Relaxed structures: amorphous Sb51S36Se13

A learned potential made each cell by melting and quenching, and DFT then relaxed it at 0 K.

A cell of the glass, with its volume free (S35Sb50Se13), relaxed in r2SCAN+rVV10:
98
Lattice="14.1653 0 0 0 14.1653 0 0 0 14.1653" pbc="T T T"
Sb 2.672 6.558 0.118
S 2.699 10.964 0.135
Sb 3.699 2.09 0.206
Sb 13.104 6.936 0.183
Sb 11.275 1.106 0.283
Sb 1.03 12.794 0.444
S 5.709 0.725 0.46
Sb 8.381 3.642 0.703
Sb 8.685 9.209 0.917
Sb 6.181 5.51 1.034
S 4.378 8.231 0.956
S 6.884 10.738 1.463
S 0.871 7.109 1.722
S 2.439 0.083 1.876
Sb 8.976 0.249 1.894
Sb 0.519 2.325 1.957
Se 12.571 3.927 1.997
S 11.448 7.296 1.956
Se 13.021 0.281 2.06
Sb 2.558 9.982 2.393
S 0.359 11.326 2.408
S 7.381 6.977 2.613
S 5.42 3.758 2.823
S 10.191 12.704 3.119
Sb 12.071 9.194 3.428
Sb 3.197 4.585 3.545
Se 4.195 11.64 3.638
Sb 9.698 2.472 3.723
Sb 12.891 5.003 4.347
Sb 2.742 13.697 4.377
Sb 6.397 14.066 4.43
Sb 10.051 5.332 4.496
Se 4.052 6.863 4.48
Sb 0.022 12.498 4.676
Sb 6.572 6.084 4.752
Sb 0.041 7.864 4.968
Sb 8.629 12.199 5.01
Sb 11.578 1.023 5.353
Sb 7.71 2.121 5.773
S 7.135 8.192 5.931
Sb 10.703 8.481 5.918
Se 1.013 10.372 5.894
Se 0.71 1.839 6.04
Sb 3.154 3.108 6.145
S 11.385 10.803 6.282
Sb 3.764 10.367 6.702
Sb 12.466 3.353 6.775
S 10.036 4.673 6.818
S 12.743 7.43 6.896
Sb 9.381 0.071 7.022
S 1.752 4.999 6.977
S 3.33 12.8 6.993
S 6.406 11.204 7.203
Se 5.342 4.668 7.273
Sb 5.715 13.601 7.256
S 13.204 13.21 7.448
Sb 3.459 6.608 7.814
Sb 7.537 6.998 8.1
Sb 13.081 10.891 8.411
Sb 0.987 0.184 8.489
S 1.321 8.31 8.516
Se 9.683 8.309 8.88
Se 3.416 2.086 9.533
S 7.07 2.076 9.535
S 5.952 8.393 9.451
Sb 9.122 3.469 9.632
Sb 2.993 10.144 9.606
Sb 7.04 10.677 9.64
Sb 1.459 3.825 9.919
Sb 5.31 3.885 9.853
Se 13.696 1.698 10.008
Se 11.103 11.389 10.047
Se 1.08 11.846 10.15
S 3.266 5.865 10.218
S 11.5 5.249 10.383
Sb 0.457 6.97 10.404
S 5.112 11.802 10.539
Sb 10.872 13.889 10.53
S 7.963 5.342 10.756
Se 12.558 8.605 10.914
S 8.457 13.348 11.009
Sb 9.91 7.009 11.179
S 9.925 2.328 11.763
Sb 1.835 8.541 12.337
Sb 11.603 3.948 12.515
S 1.371 4.025 12.479
S 4.975 3.554 12.703
S 2.471 0.588 12.756
Sb 5.347 8.649 12.824
Sb 6.92 2.028 12.854
S 11.627 13.377 12.909
Sb 0.373 1.88 13.059
S 9.723 10.263 13.07
Sb 13.448 9.57 13.18
Sb 8.541 12.399 13.257
Sb 5.802 11.486 13.431
S 7.491 7.619 13.497
S 9.942 5.259 13.808

A cell of the glass, with its volume free (S37Sb52Se13), relaxed in r2SCAN+rVV10:
102
Lattice="14.3776 0 0 0 14.3776 0 0 0 14.3776" pbc="T T T"
Sb 4.868 1.507 0.309
S 3.465 9.784 0.357
Sb 0.975 10.123 0.375
Se 6.152 13.499 0.381
Sb 13.623 14.291 0.443
Sb 3.72 7.346 0.495
Sb 6.848 9.916 1.016
Sb 1.04 3.742 1.074
S 9.257 9.343 1.249
Se 6.138 7.456 1.586
S 2.946 0.854 1.746
Se 8.128 4.41 1.761
S 10.864 0.912 1.867
S 13.144 12.204 1.939
S 12.695 3.973 2.224
Sb 11.125 5.853 2.337
Sb 7.97 1.843 2.651
Sb 12.387 9.393 2.891
Se 0.064 1.197 2.982
Sb 10.513 12.986 2.955
S 6.578 10.793 3.309
Sb 3.558 4.339 3.414
Sb 4.276 14.037 3.446
Sb 12.08 2.086 3.717
S 2.741 11.744 3.668
Se 1.66 6.179 3.764
S 12.666 7.149 3.775
Se 5.707 2.047 4.015
Sb 14.337 12.861 4.088
S 8.385 13.809 4.198
S 10.462 10.219 4.253
S 9.261 2.977 4.443
Sb 5.167 9.173 4.473
S 13.897 10.289 4.674
Sb 1.728 2.792 4.873
Sb 8.72 7.344 4.873
S 11.932 13.551 4.907
Sb 7.478 4.675 5.063
S 2.707 0.52 5.271
Sb 3.614 11.297 5.92
Sb 2.308 7.307 6.044
S 11.551 4.853 6.078
S 5.508 12.946 6.145
S 6.863 8.424 6.162
Sb 11.83 10.82 6.217
Sb 4.492 5.42 6.338
Sb 9.335 14.072 6.428
S 8.882 11.595 6.675
Sb 5.231 0.986 6.837
S 12.252 8.464 6.999
S 13.31 1.815 7.063
Sb 10.083 6.456 7.355
Sb 11.069 2.901 7.5
Se 0.001 12.383 7.479
S 7.578 0.888 7.627
Se 8.055 4.647 7.644
Sb 2.735 3.542 7.726
Sb 0.644 5.571 7.71
Sb 2.374 13.458 8.456
Sb 13.144 14.353 8.699
Sb 5.665 6.656 8.763
Se 3.754 8.511 8.945
Sb 13.575 9.074 9.001
S 9.048 8.95 9.23
Sb 6.013 11.269 9.171
Sb 8.903 11.42 9.151
S 4.492 0.671 9.363
S 11.826 4.199 9.453
S 0.898 0.596 9.785
S 12.066 10.744 10.024
Sb 4.031 4.68 10.174
Sb 1.848 6.595 10.177
S 12.499 7.306 10.303
S 2.744 11.94 10.378
Sb 6.353 13.845 10.446
Se 9.798 1.228 10.626
Sb 7.855 2.98 10.627
Sb 10.752 8.879 11.058
Sb 12.096 2.438 11.171
Sb 9.502 5.352 11.231
S 6.036 10.141 11.401
Sb 3.737 9.247 11.531
Sb 0.505 12.111 11.587
S 0.313 5.005 11.7
Sb 1.909 2.974 11.936
S 0.341 9.753 12.386
Se 8.889 11.469 12.391
S 4.482 7.092 12.521
S 3.733 0.783 12.636
Sb 4.735 12.794 12.634
Se 12.094 13.56 12.646
S 7.978 6.439 12.838
S 7.386 2.623 13.027
Sb 10.786 3.9 13.33
S 0.138 2.259 13.629
Sb 9.704 13.589 13.708
Se 3.25 3.981 13.915
Sb 0.348 6.197 13.907
Sb 11.867 6.53 13.95
Sb 6.643 4.785 14.049
Sb 1.716 12.861 14.127
Sb 10.624 10.85 14.209

A cell of the glass, with its volume free (S35Sb50Se13), relaxed in r2SCAN+rVV10:
98
Lattice="14.264 0 0 0 14.264 0 0 0 14.264" pbc="T T T"
S 8.476 5.456 0.112
S 11.848 10.204 0.099
S 8.537 8.972 0.166
S 1.784 10.708 0.369
Sb 6.225 11.203 0.745
S 7.919 1.85 0.976
Sb 3.033 8.714 1.024
Sb 13.428 11.831 1.177
Sb 10.841 3.42 1.428
Sb 7.296 7.275 1.447
S 9.587 12.833 1.506
Sb 5.363 3.414 1.615
S 3.175 4.591 1.77
Sb 10.17 9.849 1.823
S 13.186 2.724 1.955
Sb 12.946 5.195 2.079
Sb 2.232 2.285 2.221
S 4.248 11.778 2.164
S 0.664 8.138 2.314
Sb 7.65 14.117 2.387
S 11.062 7.669 2.623
Sb 11.628 13.654 2.599
S 0.835 13.931 2.746
S 6.991 9.892 2.753
S 4.542 1.581 3.026
Sb 9.166 6.432 3.548
Sb 13.695 10.046 3.546
S 8.963 0.957 4.143
Sb 1.407 6.518 4.109
Sb 5.077 10.595 4.16
S 12.585 5.461 4.525
Sb 2.25 13.124 4.517
Se 1.467 2.929 4.623
S 1.539 10.778 4.571
S 6.877 4.099 4.735
Se 3.875 7.278 4.679
S 11.945 12.249 4.691
Sb 13.834 1.185 4.894
Sb 11.35 3.458 5.141
Sb 9.709 11.262 5.173
S 6.284 12.413 5.275
Se 8.185 8.006 5.41
Sb 6.991 1.727 5.502
Sb 4.452 4.708 5.573
Se 0.277 7.779 6.038
Sb 10.486 8.71 6.449
S 0.87 13.989 6.422
Sb 10.858 0.287 6.916
S 12.902 2.621 6.858
Sb 9.549 4.728 6.997
Sb 2.538 8.793 7.057
Se 4.319 2.008 7.168
Sb 4.648 12.166 7.213
S 1.942 5.034 7.347
S 9.475 12.465 7.296
Se 5.38 9.738 7.734
Sb 5.713 5.948 7.828
Sb 8.697 2.093 7.897
Sb 13.341 10.904 8.433
Sb 2.104 2.844 8.504
Sb 3.142 6.601 8.875
Sb 6.821 13.137 8.855
Sb 13.412 6.025 9.046
Sb 5.659 3.253 9.075
Se 11.126 4.731 9.094
S 11.915 14.095 9.12
Se 0.89 9.213 9.224
Sb 9.481 9.232 9.177
Sb 0.322 13.353 9.449
S 2.779 12.353 9.791
S 0.015 4.015 10.249
Sb 8.913 6.487 10.225
Sb 6.822 10.475 10.221
S 5.581 0.406 10.361
S 3.534 3.493 10.384
Sb 9.692 12.662 10.633
Sb 11.638 10.428 10.756
Sb 11.487 1.783 10.872
Se 12.921 7.278 11.287
Sb 3.34 14.234 11.312
S 6.764 7.018 11.467
Sb 3.991 10.657 11.649
S 7.771 3.277 11.779
Se 14.05 12.835 11.974
S 8.209 11.425 12.151
Sb 1.269 9.699 12.437
Se 10.142 0.188 12.496
Sb 10.648 6.751 12.63
Sb 0.112 4.662 12.656
Sb 11.501 4.036 12.949
Sb 6.496 5.082 12.915
Sb 6.952 1.206 12.985
Se 1.092 2.276 12.993
Sb 13.201 0.797 13.054
S 4.085 12.661 13.058
S 2.222 7.568 13.24
Se 4.634 2.204 13.596
S 5.124 9.421 13.672

A cell of the glass, with its volume free (S37Sb52Se13), relaxed in r2SCAN+rVV10:
102
Lattice="14.3537 0 0 0 14.3537 0 0 0 14.3537" pbc="T T T"
S 3.827 8.165 0.196
Sb 0.584 1.931 0.304
Sb 8.438 6.684 0.465
S 11.851 14.03 0.554
Sb 0.68 11.662 0.766
S 3.039 1.544 1.019
Sb 11.152 5.993 1.393
Sb 9.501 2.002 1.482
S 7.491 3.467 1.484
Se 0.109 4.019 1.778
Sb 2.825 6.728 1.912
Sb 14.15 9.156 1.989
S 5.597 13.174 2.187
S 7.192 9.523 2.332
Sb 4.254 11.099 2.483
Sb 13.025 12.978 2.453
S 10.824 10.739 2.604
Sb 3.5 3.399 2.745
Sb 8.491 11.61 2.791
S 0.118 0.672 2.861
S 5.022 6.799 3.114
Sb 6.14 2.217 3.17
Sb 12.793 2.493 3.181
S 1.892 8.647 3.23
S 2.226 12.422 3.221
Sb 8.387 5.546 3.797
Se 10.782 0.197 4.31
S 12.949 6.748 4.446
Se 10.186 3.851 4.582
S 2.804 2.01 4.676
Sb 6.983 8.89 4.749
S 13.631 10.331 4.72
S 4.816 11.096 4.929
Sb 8.263 0.262 4.969
S 2.289 5.497 5.032
Sb 11.142 9.924 4.999
S 9.032 7.452 5.19
S 8.251 10.95 5.234
Sb 6.418 4.1 5.422
Sb 2.365 11.24 5.396
Sb 4.471 0.38 5.488
Sb 4.51 6.429 5.528
Se 13.61 3.041 5.6
Sb 14.273 8.214 5.992
Sb 12.128 5.173 6.168
Sb 12.26 13.798 6.34
Sb 8.496 2.301 6.825
S 10.953 11.771 6.771
Sb 1.965 4.069 7.037
Sb 2.262 13.694 6.98
S 12.154 8.464 7.371
Sb 5.818 1.635 7.815
S 10.916 0.617 8.036
Se 0.004 5.471 7.97
S 6.834 7.631 8.03
Sb 7.957 5.461 8.371
Se 1.218 9.982 8.377
Se 3.737 5.526 8.57
Sb 8.443 10.555 8.715
S 8.049 12.968 8.662
Sb 3.949 12.245 8.787
Sb 12.589 10.342 8.967
Sb 12.503 2.105 9.215
S 10.81 3.848 9.304
S 2.956 1.772 9.421
Sb 5.633 4.018 9.522
S 0.165 13.458 9.489
Sb 5.052 8.362 9.668
Sb 11.821 6.111 9.834
Sb 1.068 7.944 9.975
Sb 4.762 0.262 10.159
S 10.297 10.145 10.264
S 8.363 1.669 10.439
Sb 9.09 6.758 10.741
Se 6.571 10.422 10.688
Sb 1.71 11.901 10.653
Sb 0.951 1.148 10.807
S 13.226 8.743 10.809
Sb 11.238 13.156 10.946
Sb 8.349 13.607 11.03
S 5.642 6.87 11.543
S 2.735 8.954 11.491
Se 11.992 1.201 11.645
Se 13.034 5.382 12.02
Se 2.297 14.02 12.418
Sb 7.305 2.4 12.543
Sb 3.367 6.693 12.642
Sb 9.01 4.735 12.739
S 1.478 3.503 12.804
S 13.617 11.278 13.104
Sb 3.777 2.761 13.209
Sb 6.773 9.656 13.362
Se 4.305 11.349 13.418
Sb 12.374 7.43 13.507
S 9.141 8.639 13.506
Sb 11.322 11.965 13.613
S 8.709 0.815 13.806
S 7.887 11.761 14.012
Sb 11.27 3.609 14.115
Sb 5.841 13.246 14.064
S 4.644 4.751 14.237
Se 0.489 7.653 14.236

A cell of the glass, with its volume free (S35Sb50Se13), relaxed in r2SCAN+rVV10:
98
Lattice="14.1535 0 0 0 14.1535 0 0 0 14.1535" pbc="T T T"
Sb 9.828 10.975 0.235
Se 13.902 11.586 0.25
S 12.928 8.077 0.306
Se 11.584 0.698 0.434
Sb 5.703 3.849 0.484
Sb 9.752 7.607 0.927
Sb 13.081 3.638 1.002
S 3.873 2.28 1.12
S 8.122 0.144 1.211
S 9.121 3.701 1.345
S 0.45 1.733 1.473
S 0.674 5.278 1.701
Sb 7.046 7.101 1.677
Sb 3.331 13.26 2.064
Sb 1.612 9.581 2.25
Sb 6.983 12.369 2.285
S 3.992 5.815 2.462
Sb 7.579 2.19 2.594
Sb 10.533 5.286 2.67
Sb 11.152 11.562 2.71
S 3.624 10.905 2.879
Sb 2.854 3.641 2.958
Se 6.259 9.119 2.973
Sb 10.713 8.758 3.401
S 1.32 13.099 3.406
Sb 13.655 0.688 3.563
Se 5.358 13.794 3.773
Sb 6.856 5.106 3.89
Sb 14.127 6.471 3.859
Sb 2.758 7.479 3.995
Sb 11.45 2.755 4.119
Sb 8.843 11.966 4.432
S 9.111 5.77 4.631
Se 4.714 2.803 4.716
Sb 8.185 9.108 4.74
Sb 9.251 1.182 4.859
S 0.808 2.116 5.115
S 1.301 9.712 5.425
Sb 2.933 11.604 5.72
S 6.012 6.161 5.919
S 5.146 10.471 5.877
S 11.943 4.248 6.009
Sb 0.247 4.573 6.015
Sb 3.893 4.873 6.101
S 14.132 13.153 6.593
S 13.52 7.065 6.729
S 11.887 10.339 6.921
Sb 6.46 13.772 6.977
Sb 8.833 3.03 7.099
Sb 3.621 0.771 7.382
Sb 0.869 8.749 7.698
Sb 9.519 10.332 7.719
Sb 0.634 1.061 7.816
S 3.011 7.511 7.837
Se 9.411 7.721 7.923
Se 10.502 13.552 7.861
Sb 11.361 1.857 8.191
Sb 5.044 10.187 8.316
S 2.782 11.204 8.306
Sb 12.668 12.183 8.355
Sb 4.419 3.301 8.477
Se 7.399 1.437 8.565
S 6.278 12.303 8.912
S 12.088 4.954 9.421
Sb 1.866 4.107 9.52
Sb 12.057 7.419 9.47
S 8.635 4.829 9.583
S 5.575 6.442 9.568
Sb 3.462 13.492 9.938
S 1.055 14.133 10.109
Sb 3.176 6.671 10.247
Se 9.554 10.599 10.312
Sb 8.627 8.115 10.464
S 10.808 1.921 10.584
Sb 6.454 4.49 10.817
Se 0.218 7.786 10.867
S 4.406 1.444 11.198
Sb 10.512 4.301 11.197
S 4.133 10.08 11.295
S 10.713 7.382 11.596
S 11.938 12.871 11.597
Sb 2.323 2.753 12.06
S 6.67 12.855 12.134
Sb 1.868 10.739 12.328
Se 13.612 4.197 12.674
S 7.499 5.786 12.734
Se 3.842 4.784 12.753
S 7.206 9.367 12.868
Sb 12.256 10.075 12.958
Sb 9.94 13.596 12.977
S 7.017 2.374 13.133
Sb 13.542 13.921 13.145
Sb 5.743 7.44 13.206
Sb 5.31 11.083 13.225
S 2.919 12.756 13.174
Sb 5.454 0.465 13.309
Sb 0.528 6.729 13.286
Se 2.696 8.915 14.118

A cell of the glass, with its volume free (S37Sb52Se13), relaxed in r2SCAN+rVV10:
102
Lattice="14.3328 0 0 0 14.3328 0 0 0 14.3328" pbc="T T T"
S 3.701 12.673 0.065
Sb 9.854 13.083 0.183
Sb 1.465 13.705 0.365
S 11.576 7.655 0.531
Sb 2.463 8.113 0.548
Se 6.603 3.48 0.693
S 6.792 14.279 0.731
S 6.422 10.705 1.159
S 12.401 4.114 1.321
Sb 7.636 7.508 1.341
Sb 13.536 11.078 1.479
Sb 4.159 4.68 1.643
Sb 13.443 6.574 1.668
S 3.638 1.396 1.877
Sb 4.038 10.985 1.887
S 11.701 13.435 1.868
Sb 8.668 4.839 1.964
S 0.581 9.065 2.007
Sb 7.731 12.544 2.219
Sb 6.077 1.529 2.417
Sb 10.217 8.479 2.459
S 2.469 6.6 2.578
Se 0.903 12.702 2.695
Sb 11.608 1.1 3.33
Se 1.066 3.134 3.392
Se 8.984 1.054 3.518
Se 5.73 5.483 3.589
S 10.825 6.359 3.606
Se 4.615 12.73 3.73
S 5.293 9.063 3.92
Sb 2.631 1.11 4.128
Sb 3.913 7.142 4.61
Se 12.873 10.545 4.578
Sb 10.753 12.06 4.785
Sb 14.067 7.576 5.132
S 8.695 8.356 5.266
S 11.998 14.123 5.395
S 12.19 3.767 5.564
Sb 4.893 10.841 5.631
Sb 4.646 2.554 5.756
Sb 0.276 3.484 5.82
S 7.25 11.547 5.796
Se 6.01 0.343 6.064
Sb 8.503 1.153 6.133
Sb 10.192 6.519 6.068
Se 8.264 3.679 6.186
S 1.082 5.757 6.197
Sb 1.813 9.222 6.235
Sb 0.399 11.782 6.151
Sb 6.483 6.418 7.014
S 10.39 11.352 7.116
Sb 12.233 8.376 7.23
Sb 8.349 9.865 7.212
S 5.51 8.622 7.456
Sb 11.457 2.642 7.727
Sb 2.687 13.593 7.982
Sb 3.139 2.14 8.215
S 5.11 5.066 8.617
Sb 14.059 1.941 8.727
S 8.284 6.699 8.672
Sb 13.805 11 8.788
Sb 2.761 5.908 8.886
S 11.845 13.512 8.856
S 10.964 4.7 8.975
S 13.408 6.996 8.954
Sb 8.544 4.195 9.097
Sb 1.397 8.802 9.119
Sb 5.344 13.291 9.228
Sb 9.416 13.675 9.298
S 3.57 10.3 9.498
Sb 5.627 1.851 9.639
Sb 5.333 8.559 10.107
S 7.116 10.209 10.191
Sb 1.047 12.957 10.246
S 9.818 1.631 10.28
S 10.554 9.254 10.472
Sb 0.553 4.015 10.567
Sb 12.959 0.282 10.76
Sb 12.16 7.503 11.129
S 2.944 6.499 11.334
S 9.304 12.5 11.393
Se 1.896 1.909 11.478
S 4.776 13.055 11.601
Sb 11.628 11.145 11.671
Sb 5.049 5.375 11.93
Se 8.253 4.421 11.984
Sb 3.22 11.188 11.963
S 12.863 3.601 12.085
Se 13.756 9.258 12.124
Sb 4.358 2.426 12.211
Sb 8.449 1.865 12.372
S 4.911 9.397 12.727
Sb 7.258 10.305 12.685
Se 8.226 7.861 13.14
Sb 0.483 6.475 13.45
S 0.123 11.956 13.628
S 10.228 2.14 14.049
Sb 10.446 4.654 13.954
S 10.649 10.815 13.988
Sb 13.92 2.802 14.132
S 1.509 4.327 14.222
S 4.707 6.378 14.248
